Relaxed surfaces of Os4Al4Ge3 (P-4c2)

Miller indices refer to the conventional cell with roughly a = 5.9 Å, c = 18.7 Å. A slab's termination, or an adsorbate's site, needn't be the most stable one. Unless it was free, the lattice is the bulk crystal's, which may come from another functional.

A (104) slab (48 Al, 36 Ge and 48 Os atoms), relaxed in r2SCAN with the first 56 atoms held:
132
Lattice="5.8918 0 0 0 30.04 0 0 0 25.1683" pbc="T T F"
Al 1.117 3.203 10.546
Al 4.775 18.223 10.546
Ge 3.939 7.131 10.618
Ge 1.953 22.151 10.618
Al 0.902 11.086 10.671
Al 4.99 26.106 10.671
Ge 2.037 0.628 10.843
Ge 3.855 15.648 10.843
Al 4.958 4.756 10.899
Al 0.934 19.776 10.899
Al 1.902 8.708 10.969
Al 3.99 23.728 10.969
Ge 4.589 12.653 11.17
Ge 1.303 27.673 11.17
Al 4.775 1.787 11.664
Al 1.117 16.807 11.664
Ge 1.953 5.573 11.85
Ge 3.939 20.593 11.85
Os 0 7.016 12.074
Al 4.99 9.333 12.056
Os 0 14.579 12.141
Os 0 22.036 12.074
Al 0.902 24.353 12.056
Os 0 29.599 12.141
Os 2.946 3.377 12.221
Os 2.946 10.834 12.154
Os 2.946 18.397 12.221
Os 2.946 25.854 12.154
Ge 2.037 13.07 12.881
Ge 3.855 28.09 12.881
Os 2.946 7.746 12.998
Os 2.946 22.766 12.998
Os 2.946 0.336 13.125
Os 0 4.041 13.061
Os 0 11.551 13.061
Os 2.946 15.356 13.125
Os 0 19.061 13.061
Os 0 26.571 13.061
Al 0.934 1.772 13.257
Al 4.958 16.792 13.257
Al 3.99 5.55 13.465
Al 1.902 20.57 13.465
Ge 1.303 9.457 13.696
Ge 4.589 24.477 13.696
Al 4.775 13.6 14.199
Al 1.117 28.62 14.199
Ge 3.939 2.509 14.272
Al 0.902 6.463 14.325
Ge 1.953 17.529 14.272
Al 4.99 21.483 14.325
Ge 3.855 11.025 14.497
Ge 2.037 26.045 14.497
Al 4.958 0.134 14.553
Al 1.902 4.086 14.623
Al 0.934 15.154 14.553
Al 3.99 19.106 14.623
Ge 1.814 5.88 7.368
Ge 4.077 20.9 7.368
Al 4.575 9.605 7.481
Al 1.317 24.625 7.481
Al 1.381 13.599 7.662
Al 4.511 28.619 7.662
Ge 1.507 2.273 7.76
Ge 4.385 17.293 7.76
Al 4.739 6.407 8.075
Ge 1.705 10.11 8.148
Al 1.153 21.427 8.075
Ge 4.187 25.129 8.148
Al 4.663 13.862 8.293
Al 1.229 28.882 8.293
Os 0.114 4.236 8.524
Os 2.832 7.96 8.546
Os 5.757 11.622 8.455
Os 5.777 19.256 8.524
Os 3.059 22.98 8.546
Os 0.135 26.642 8.455
Os 3.028 0.476 8.63
Os 2.864 15.496 8.63
Ge 3.987 2.74 8.985
Ge 1.905 17.76 8.985
Os 0.005 1.127 9.4
Os 2.829 12.383 9.352
Os 5.887 16.147 9.4
Os 3.063 27.403 9.352
Os 2.975 4.978 9.464
Os 5.799 8.693 9.5
Os 2.917 19.998 9.464
Os 0.093 23.713 9.5
Al 0.9 6.412 9.7
Al 4.992 21.431 9.7
Al 3.893 10.233 9.865
Al 1.999 25.253 9.865
Ge 1.33 14.121 10.179
Ge 4.562 29.141 10.179
Ge 4.594 8.022 14.733
Ge 1.297 23.042 14.733
Al 1.023 12.195 15.289
Al 4.868 27.215 15.289
Ge 2.005 0.939 15.444
Ge 3.887 15.959 15.444
Os 5.884 2.349 15.696
Os 5.812 9.943 15.733
Os 0.007 17.369 15.696
Os 0.079 24.963 15.733
Os 2.94 6.264 15.822
Os 2.879 13.781 15.82
Os 2.952 21.284 15.822
Os 3.013 28.801 15.82
Al 4.909 4.68 15.904
Al 0.982 19.7 15.904
Os 0.001 6.945 16.584
Ge 1.822 8.546 16.563
Os 5.89 21.965 16.584
Ge 4.07 23.566 16.563
Os 2.889 3.126 16.662
Os 2.788 10.797 16.663
Os 5.843 14.362 16.671
Os 3.002 18.146 16.662
Os 3.104 25.817 16.663
Os 0.049 29.382 16.671
Al 4.736 12.203 16.962
Al 1.155 27.223 16.962
Al 4.118 0.964 17.105
Al 1.774 15.984 17.105
Ge 1.326 4.937 17.222
Ge 4.566 19.957 17.222
Al 4.263 8.765 17.312
Al 1.629 23.784 17.312
Al 1.177 1.412 17.777
Ge 1.587 12.718 17.768
Al 4.715 16.432 17.777
Ge 4.305 27.738 17.768

A (001) slab (32 Al, 24 Ge and 32 Os atoms), relaxed in r2SCAN:
88
Lattice="8.3322 0 0 0 8.3322 0 0 0 33.0078" pbc="T T F"
Os 0 0 7.378
Ge 2.342 0.282 7.815
Ge 5.99 8.051 7.815
Ge 1.983 3.798 8.121
Ge 6.349 4.534 8.121
Os 6.304 2.077 8.551
Os 2.028 6.255 8.551
Al 3.999 2.599 9.193
Al 4.333 5.733 9.193
Al 0.246 1.493 9.269
Al 8.086 6.839 9.269
Os 4.166 0 9.371
Os 0 4.166 9.535
Al 6.346 0.643 10.593
Al 6.122 3.479 10.626
Al 2.211 4.853 10.626
Al 1.986 7.689 10.593
Os 2.099 2.111 10.772
Os 6.233 6.222 10.772
Ge 4.162 1.428 11.836
Ge 8.326 2.756 11.82
Ge 0.006 5.576 11.82
Ge 4.171 6.905 11.836
Os 0 0 11.907
Os 4.166 4.166 11.949
Os 6.25 2.072 12.904
Os 2.082 6.26 12.904
Al 2.013 0.692 13.105
Al 2.146 3.469 13.109
Al 6.186 4.863 13.109
Al 6.32 7.64 13.105
Os 4.166 0 14.078
Os 0 4.166 14.084
Al 8.185 1.422 14.332
Al 4.314 2.75 14.329
Al 4.019 5.582 14.329
Al 0.147 6.91 14.332
Os 2.082 2.081 15.36
Os 6.25 6.251 15.36
Ge 5.969 0.516 15.698
Ge 6.527 3.652 15.703
Ge 1.805 4.68 15.703
Ge 2.363 7.816 15.698
Os 0 0 16.503
Os 4.166 4.166 16.505
Ge 3.65 1.803 17.309
Ge 0.514 2.361 17.305
Ge 7.818 5.972 17.305
Ge 4.682 6.529 17.309
Os 6.247 2.084 17.647
Os 2.085 6.249 17.647
Al 1.416 0.148 18.679
Al 2.744 4.019 18.676
Al 5.588 4.313 18.676
Al 6.916 8.185 18.679
Os 4.166 0 18.93
Os 0 4.166 18.924
Al 7.635 2.02 19.899
Al 4.858 2.153 19.903
Al 3.474 6.179 19.903
Al 0.697 6.313 19.899
Os 2.094 2.084 20.104
Os 6.238 6.248 20.104
Os 0 0 21.059
Os 4.166 4.166 21.101
Ge 5.594 0.004 21.172
Ge 1.41 4.16 21.188
Ge 6.923 4.172 21.188
Ge 2.739 8.328 21.172
Os 6.277 2.067 22.236
Os 2.056 6.265 22.236
Al 0.687 1.956 22.382
Al 3.523 2.18 22.414
Al 4.809 6.152 22.414
Al 7.645 6.377 22.382
Os 0 4.166 23.473
Os 4.166 0 23.636
Al 5.659 3.92 23.739
Al 2.673 4.412 23.739
Al 6.765 0.167 23.815
Al 1.567 8.165 23.815
Os 2.089 2.138 24.457
Os 6.243 6.194 24.457
Ge 7.964 2.183 24.887
Ge 0.368 6.149 24.887
Ge 4.448 1.824 25.193
Ge 3.884 6.508 25.193
Os 4.166 4.166 25.63

A (104) slab (48 Al, 36 Ge and 48 Os atoms), relaxed in r2SCAN with the first 58 atoms held:
132
Lattice="5.8918 0 0 0 30.04 0 0 0 25.3404" pbc="T T F"
Al 1.117 12.447 10.546
Al 4.775 27.467 10.546
Ge 1.953 1.356 10.618
Ge 3.939 16.376 10.618
Al 4.99 5.31 10.671
Al 0.902 20.33 10.671
Ge 2.037 9.872 10.843
Ge 3.855 24.892 10.843
Al 4.958 14.001 10.899
Al 0.934 29.02 10.899
Al 3.99 2.932 10.969
Al 1.902 17.952 10.969
Ge 1.303 6.877 11.17
Ge 4.589 21.897 11.17
Al 4.775 11.032 11.664
Al 1.117 26.052 11.664
Ge 1.953 14.817 11.85
Ge 3.939 29.837 11.85
Os 0 1.241 12.074
Al 0.902 3.558 12.056
Os 0 8.804 12.141
Os 0 16.261 12.074
Al 4.99 18.578 12.056
Os 0 23.824 12.141
Os 2.946 5.059 12.154
Os 2.946 12.622 12.221
Os 2.946 20.079 12.154
Os 2.946 27.642 12.221
Ge 3.855 7.294 12.881
Ge 2.037 22.314 12.881
Os 2.946 1.97 12.998
Os 2.946 16.99 12.998
Os 0 5.776 13.061
Os 2.946 9.581 13.125
Os 0 13.286 13.061
Os 0 20.796 13.061
Os 2.946 24.601 13.125
Os 0 28.306 13.061
Al 0.934 11.017 13.257
Al 4.958 26.037 13.257
Al 3.99 14.795 13.465
Al 1.902 29.815 13.465
Ge 4.589 3.681 13.696
Ge 1.303 18.701 13.696
Al 1.117 7.825 14.199
Al 4.775 22.845 14.199
Al 4.99 0.688 14.325
Ge 3.939 11.754 14.272
Al 0.902 15.708 14.325
Ge 1.953 26.774 14.272
Ge 2.037 5.25 14.497
Ge 3.855 20.27 14.497
Al 4.958 9.378 14.553
Al 1.902 13.33 14.623
Al 0.934 24.398 14.553
Al 3.99 28.35 14.623
Ge 1.303 2.255 14.824
Ge 4.589 17.275 14.824
Ge 4.078 0.101 7.371
Al 1.32 3.823 7.48
Al 4.576 18.921 7.485
Al 4.499 7.802 7.665
Al 1.393 22.872 7.655
Ge 4.389 26.539 7.753
Ge 1.546 11.637 7.891
Al 1.15 0.626 8.074
Ge 4.181 4.321 8.147
Al 4.606 15.582 8.071
Ge 1.721 19.436 8.164
Al 1.196 8.075 8.336
Al 4.665 23.137 8.289
Os 3.057 2.176 8.544
Os 0.125 5.832 8.452
Os 5.762 20.918 8.464
Os 5.777 28.499 8.528
Os 3.007 9.684 8.629
Os 5.847 13.424 8.604
Os 2.878 17.344 8.615
Os 2.861 24.75 8.628
Ge 1.904 27.01 8.973
Ge 3.973 11.923 9.053
Os 3.049 6.595 9.354
Os 0.016 10.343 9.408
Al 0.974 15.638 9.36
Os 2.834 21.641 9.36
Os 5.884 25.405 9.409
Os 0.089 2.912 9.496
Os 2.984 14.178 9.473
Os 5.876 17.957 9.459
Os 2.919 29.241 9.468
Al 4.993 0.633 9.702
Al 1.995 4.445 9.868
Al 3.904 19.471 9.868
Ge 4.542 8.342 10.186
Ge 1.315 23.367 10.17
Al 4.874 6.408 15.295
Al 1.021 21.453 15.297
Ge 2.005 10.173 15.448
Ge 3.881 25.188 15.439
Al 0.884 28.932 15.595
Os 5.885 11.591 15.699
Os 5.84 26.625 15.7
Os 2.975 0.467 15.797
Os 0.057 4.157 15.764
Os 3.01 7.985 15.818
Os 2.932 15.5 15.833
Os 5.827 19.206 15.757
Os 2.866 23.045 15.841
Al 4.909 13.927 15.905
Ge 4.067 2.723 16.63
Os 0.019 16.192 16.613
Ge 1.848 17.793 16.562
Os 0.076 1.073 16.697
Os 3.089 4.995 16.689
Os 0.044 8.572 16.673
Os 2.89 12.36 16.663
Os 2.799 20.049 16.668
Os 5.829 23.632 16.672
Os 2.912 27.502 16.73
Al 1.149 6.415 16.986
Al 4.743 21.461 16.976
Al 4.121 10.201 17.108
Al 1.753 25.259 17.132
Ge 1.322 14.161 17.227
Ge 4.66 29.104 17.264
Al 4.302 18.054 17.377
Al 1.551 3.096 17.453
Ge 4.29 6.93 17.771
Al 1.17 10.645 17.781
Ge 1.601 21.987 17.776
Al 4.663 25.678 17.793
Ge 1.86 29.668 17.9

A (110) slab (48 Al, 36 Ge and 48 Os atoms), relaxed in r2SCAN with the first 44 atoms held:
132
Lattice="8.3322 0 0 0 18.6278 0 0 0 26.1581" pbc="T T F"
Al 0.152 2.164 11.379
Ge 4.166 4.657 11.356
Al 8.18 7.15 11.379
Ge 3.647 10.114 11.756
Ge 4.685 17.827 11.756
Os 6.249 1.156 12.034
Os 2.083 3.586 12.034
Os 6.249 5.728 12.034
Os 2.083 8.158 12.034
Os 6.249 10.47 12.034
Al 7.648 12.718 11.956
Os 2.083 12.9 12.034
Os 6.249 15.042 12.034
Al 0.684 15.224 11.956
Os 2.083 17.472 12.034
Al 4.851 12.718 12.113
Al 3.482 15.224 12.113
Ge 0.519 10.114 12.313
Ge 7.813 17.827 12.313
Al 4.014 2.164 12.69
Ge 0 4.657 12.713
Al 4.318 7.15 12.69
Al 6.171 3.404 13.433
Al 2.161 5.91 13.433
Ge 1.805 0.8 13.599
Ge 6.527 8.513 13.599
Al 2.739 11.477 13.966
Al 5.594 16.464 13.966
Os 4.166 0 14.118
Os 0 2.409 14.118
Os 4.166 4.657 14.118
Os 0 6.905 14.118
Os 4.166 9.314 14.118
Os 0 11.723 14.118
Ge 1.405 13.971 14.118
Os 4.166 13.971 14.118
Ge 6.928 13.971 14.118
Os 0 16.218 14.118
Al 5.594 11.477 14.269
Al 2.739 16.464 14.269
Ge 6.527 0.8 14.636
Ge 1.805 8.513 14.636
Al 2.161 3.404 14.802
Al 6.171 5.91 14.802
Al 4.259 2.071 7.445
Al 4.073 7.243 7.445
Ge 0 4.657 7.46
Ge 7.888 10.168 7.621
Al 3.388 12.74 7.632
Al 4.945 15.201 7.632
Ge 0.444 17.774 7.621
Al 0.603 12.78 7.688
Al 7.729 15.162 7.688
Os 6.258 12.951 7.833
Os 2.074 14.991 7.833
Os 2.022 10.56 7.96
Os 6.31 17.381 7.96
Os 2.173 0.899 8.08
Os 6.259 3.436 8.097
Os 2.073 5.878 8.097
Os 6.159 8.415 8.08
Ge 4.463 10.161 8.115
Ge 3.869 17.781 8.115
Al 8.245 2.007 8.397
Al 0.087 7.307 8.397
Ge 4.166 4.657 8.466
Al 2.003 3.395 9.118
Al 6.329 5.918 9.118
Ge 6.051 0.928 9.346
Ge 2.281 8.386 9.346
Al 6.811 11.466 9.746
Al 1.522 16.476 9.746
Os 4.127 11.8 9.94
Os 0 13.971 9.908
Ge 2.763 13.975 9.91
Ge 5.569 13.966 9.91
Os 4.205 16.142 9.94
Os 0.012 9.357 10.018
Os 8.321 18.585 10.018
Os 4.136 2.416 10.055
Os 0 4.657 10.068
Os 4.196 6.898 10.055
Al 1.337 11.58 10.055
Al 6.995 16.362 10.055
Ge 2.358 0.792 10.522
Ge 5.975 8.522 10.522
Al 6.314 3.421 10.666
Al 2.018 5.893 10.666
Ge 0 4.657 15.527
Al 4.31 2.158 15.568
Al 4.022 7.156 15.568
Ge 7.776 10.203 15.952
Ge 0.556 17.739 15.952
Os 2.065 1.119 16.128
Os 6.196 3.649 16.108
Os 2.136 5.664 16.108
Os 6.267 8.195 16.128
Os 2.088 10.529 16.198
Al 3.437 12.79 16.167
Os 6.294 12.88 16.219
Os 2.038 15.061 16.219
Al 4.895 15.151 16.167
Os 6.244 17.413 16.198
Al 0.679 12.749 16.322
Al 7.653 15.193 16.322
Ge 4.706 10.189 16.514
Ge 3.627 17.753 16.514
Al 8.138 2.14 16.861
Al 0.194 7.174 16.861
Ge 4.166 4.657 17.28
Al 2.028 3.355 17.531
Al 6.304 5.959 17.531
Ge 5.981 0.572 17.931
Ge 2.351 8.742 17.931
Os 4.206 2.239 18.133
Os 0 4.657 18.084
Os 4.126 7.075 18.133
Os 8.278 9.416 18.189
Os 4.237 11.902 18.246
Os 4.095 16.039 18.246
Os 0.054 18.526 18.189
Al 6.977 11.623 18.349
Os 0 13.971 18.349
Al 1.355 16.319 18.349
Al 1.49 11.515 18.506
Ge 2.636 13.991 18.522
Ge 5.696 13.951 18.522
Al 6.842 16.427 18.506
Ge 2.284 0.812 18.683
Al 6.352 3.335 18.733
Al 1.98 5.979 18.733
Ge 6.048 8.502 18.683

A (110) slab (48 Al, 36 Ge and 48 Os atoms), relaxed in r2SCAN with the first 44 atoms held:
132
Lattice="8.3322 0 0 0 18.6278 0 0 0 26.1581" pbc="T T F"
Al 0.152 2.164 11.379
Ge 4.166 4.657 11.356
Al 8.18 7.15 11.379
Ge 3.647 10.114 11.756
Ge 4.685 17.827 11.756
Os 6.249 1.156 12.034
Os 2.083 3.586 12.034
Os 6.249 5.728 12.034
Os 2.083 8.158 12.034
Os 6.249 10.47 12.034
Al 7.648 12.718 11.956
Os 2.083 12.9 12.034
Os 6.249 15.042 12.034
Al 0.684 15.224 11.956
Os 2.083 17.472 12.034
Al 4.851 12.718 12.113
Al 3.482 15.224 12.113
Ge 0.519 10.114 12.313
Ge 7.813 17.827 12.313
Al 4.014 2.164 12.69
Ge 0 4.657 12.713
Al 4.318 7.15 12.69
Al 6.171 3.404 13.433
Al 2.161 5.91 13.433
Ge 1.805 0.8 13.599
Ge 6.527 8.513 13.599
Al 2.739 11.477 13.966
Al 5.594 16.464 13.966
Os 4.166 0 14.118
Os 0 2.409 14.118
Os 4.166 4.657 14.118
Os 0 6.905 14.118
Os 4.166 9.314 14.118
Os 0 11.723 14.118
Ge 1.405 13.971 14.118
Os 4.166 13.971 14.118
Ge 6.928 13.971 14.118
Os 0 16.218 14.118
Al 5.594 11.477 14.269
Al 2.739 16.464 14.269
Ge 6.527 0.8 14.636
Ge 1.805 8.513 14.636
Al 2.161 3.404 14.802
Al 6.171 5.91 14.802
Al 4.257 2.061 7.434
Ge 0 4.657 7.433
Al 4.075 7.253 7.434
Ge 7.99 10.004 7.568
Al 3.408 12.747 7.627
Al 4.924 15.195 7.627
Ge 0.342 17.937 7.568
Al 0.598 12.774 7.685
Al 7.734 15.167 7.685
Os 6.229 12.958 7.834
Os 2.103 14.984 7.834
Os 2.041 10.574 7.952
Os 6.291 17.368 7.952
Os 2.16 0.9 8.075
Os 6.252 3.445 8.093
Os 2.08 5.869 8.093
Os 6.172 8.414 8.075
Ge 4.494 10.186 8.116
Ge 3.838 17.756 8.116
Al 8.252 2.062 8.472
Ge 4.166 4.657 8.458
Al 0.08 7.251 8.472
Al 2.019 3.407 9.115
Al 6.313 5.907 9.115
Ge 6.042 0.921 9.324
Ge 2.29 8.393 9.324
Al 6.823 11.442 9.719
Al 1.509 16.499 9.719
Os 4.126 11.802 9.945
Os 0 13.971 9.904
Ge 2.761 13.978 9.915
Ge 5.571 13.964 9.915
Os 4.206 16.139 9.945
Os 0.018 9.343 10.024
Os 8.314 18.598 10.024
Os 4.135 2.415 10.054
Os 0 4.657 10.06
Os 4.197 6.899 10.054
Al 1.342 11.577 10.052
Al 6.99 16.365 10.052
Ge 2.358 0.788 10.518
Ge 5.975 8.526 10.518
Al 6.314 3.417 10.665
Al 2.018 5.897 10.665
Ge 0 4.657 15.523
Al 4.312 2.155 15.57
Al 4.021 7.158 15.57
Ge 7.785 10.191 15.944
Ge 0.547 17.751 15.944
Os 2.067 1.12 16.129
Os 6.197 3.649 16.106
Os 2.135 5.665 16.106
Os 6.265 8.194 16.129
Os 2.089 10.529 16.197
Al 3.435 12.792 16.167
Os 6.291 12.884 16.22
Os 2.041 15.058 16.22
Al 4.897 15.15 16.167
Os 6.243 17.413 16.197
Al 0.679 12.746 16.322
Al 7.654 15.196 16.322
Ge 4.7 10.186 16.518
Ge 3.632 17.755 16.518
Al 8.143 2.145 16.867
Al 0.189 7.169 16.867
Ge 4.166 4.657 17.279
Al 2.029 3.355 17.541
Al 6.303 5.958 17.541
Ge 5.99 0.576 17.938
Ge 2.342 8.738 17.938
Os 4.208 2.236 18.127
Os 0 4.657 18.07
Os 4.124 7.078 18.127
Os 8.276 9.422 18.185
Os 4.241 11.915 18.242
Os 4.091 16.026 18.242
Os 0.056 18.52 18.185
Al 6.979 11.626 18.349
Os 0 13.971 18.345
Al 1.353 16.315 18.349
Al 1.496 11.51 18.508
Ge 2.62 13.989 18.538
Ge 5.712 13.952 18.538
Al 6.836 16.431 18.508
Ge 2.279 0.82 18.691
Al 6.351 3.343 18.741
Al 1.981 5.971 18.741
Ge 6.053 8.494 18.691

A (102) slab (48 Al, 36 Ge and 48 Os atoms), relaxed in r2SCAN with the first 56 atoms held:
132
Lattice="5.8918 0 0 0 22.0419 0 0 0 29.0819" pbc="T T F"
Ge 1.953 9.701 11.48
Ge 3.939 20.722 11.48
Os 2.946 1.111 11.842
Os 2.946 12.131 11.842
Ge 4.589 2.956 11.934
Ge 1.303 13.977 11.934
Ge 2.037 4.701 12.169
Ge 3.855 15.722 12.169
Al 4.775 6.068 12.559
Os 2.946 7.752 12.557
Al 1.117 17.089 12.559
Os 2.946 18.773 12.557
Al 3.99 10.215 13.011
Al 1.902 21.236 13.011
Os 0 8.657 13.13
Os 0 19.678 13.13
Al 4.99 0.34 13.519
Ge 1.303 1.984 13.47
Al 0.902 11.361 13.519
Ge 4.589 13.005 13.47
Os 0 4.124 13.748
Os 0 15.145 13.748
Al 0.934 6.582 14.067
Al 4.958 17.603 14.067
Os 2.946 5.183 14.418
Os 2.946 16.204 14.418
Al 1.902 9.217 14.589
Al 3.99 20.238 14.589
Ge 3.939 7.613 14.78
Ge 1.953 18.634 14.78
Ge 3.855 2.945 14.946
Ge 2.037 13.966 14.946
Os 2.946 0.595 15.001
Os 2.946 11.616 15.001
Al 4.99 10.167 15.407
Al 0.902 21.188 15.407
Os 0 1.572 15.619
Os 0 12.593 15.619
Al 4.958 5.465 15.832
Al 0.934 16.486 15.832
Al 1.117 3.882 16.014
Al 4.775 14.903 16.014
Os 0 7.987 16.192
Os 0 19.008 16.192
Ge 1.953 6.551 16.459
Ge 3.939 17.572 16.459
Os 2.946 8.982 16.821
Os 2.946 20.003 16.821
Ge 1.303 10.828 16.913
Ge 4.589 21.849 16.913
Ge 2.037 1.552 17.148
Ge 3.855 12.573 17.148
Al 4.775 2.918 17.538
Os 2.946 4.603 17.537
Al 1.117 13.939 17.538
Os 2.946 15.624 17.537
Ge 1.708 8.571 7.181
Ge 4.184 19.592 7.181
Al 4.619 9.288 7.678
Al 1.273 20.309 7.678
Os 2.674 10.884 7.769
Os 3.217 21.904 7.769
Al 2.267 2.298 7.979
Al 3.625 13.319 7.979
Os 0.275 0.83 8.264
Os 5.617 11.851 8.264
Al 5.208 3.314 8.464
Ge 1.279 5.122 8.514
Al 0.684 14.335 8.464
Ge 4.613 16.143 8.514
Os 0.042 7.352 8.801
Os 5.85 18.373 8.801
Al 0.825 9.801 9.199
Al 5.067 20.822 9.199
Os 2.923 8.312 9.449
Os 2.969 19.333 9.449
Al 4.131 1.339 9.624
Al 1.761 12.36 9.624
Ge 3.919 6.062 9.707
Ge 1.973 17.083 9.707
Ge 3.869 10.76 9.84
Ge 2.023 21.781 9.84
Os 3.035 3.77 9.956
Os 2.857 14.791 9.956
Al 0.994 2.297 10.352
Al 4.898 13.318 10.352
Os 0.03 4.703 10.658
Os 5.862 15.724 10.658
Al 4.923 8.557 10.876
Al 0.969 19.578 10.876
Al 1.156 7.014 10.998
Al 4.736 18.035 10.998
Os 0.04 0.128 11.241
Os 5.852 11.149 11.241
Al 4.023 7.074 18.038
Al 1.869 18.095 18.038
Os 0.027 5.495 18.076
Os 5.865 16.516 18.076
Ge 4.656 9.769 18.368
Ge 1.236 20.79 18.368
Al 0.906 8.108 18.502
Al 4.986 19.129 18.502
Os 0.071 0.981 18.716
Os 5.821 12.002 18.716
Al 1.054 3.442 19.023
Al 4.838 14.463 19.023
Os 3.084 2.025 19.467
Al 1.986 6.01 19.507
Os 2.808 13.046 19.467
Al 3.906 17.031 19.507
Ge 4.076 4.438 19.749
Ge 1.816 15.459 19.749
Ge 1.897 10.78 19.86
Ge 3.995 21.801 19.86
Os 2.936 8.499 19.953
Os 2.956 19.52 19.953
Os 0.046 9.355 20.467
Os 5.845 20.376 20.467
Al 1.562 0.256 20.649
Al 4.906 7.035 20.579
Al 4.33 11.277 20.649
Al 0.986 18.056 20.579
Al 5.276 2.393 20.776
Al 0.615 13.414 20.776
Os 0.204 4.847 21.082
Os 5.688 15.868 21.082
Ge 2.178 3.397 21.505
Ge 3.713 14.418 21.505
Os 3.031 5.671 21.632
Os 2.86 16.691 21.632
Ge 1.301 7.432 21.659
Ge 4.591 18.453 21.659
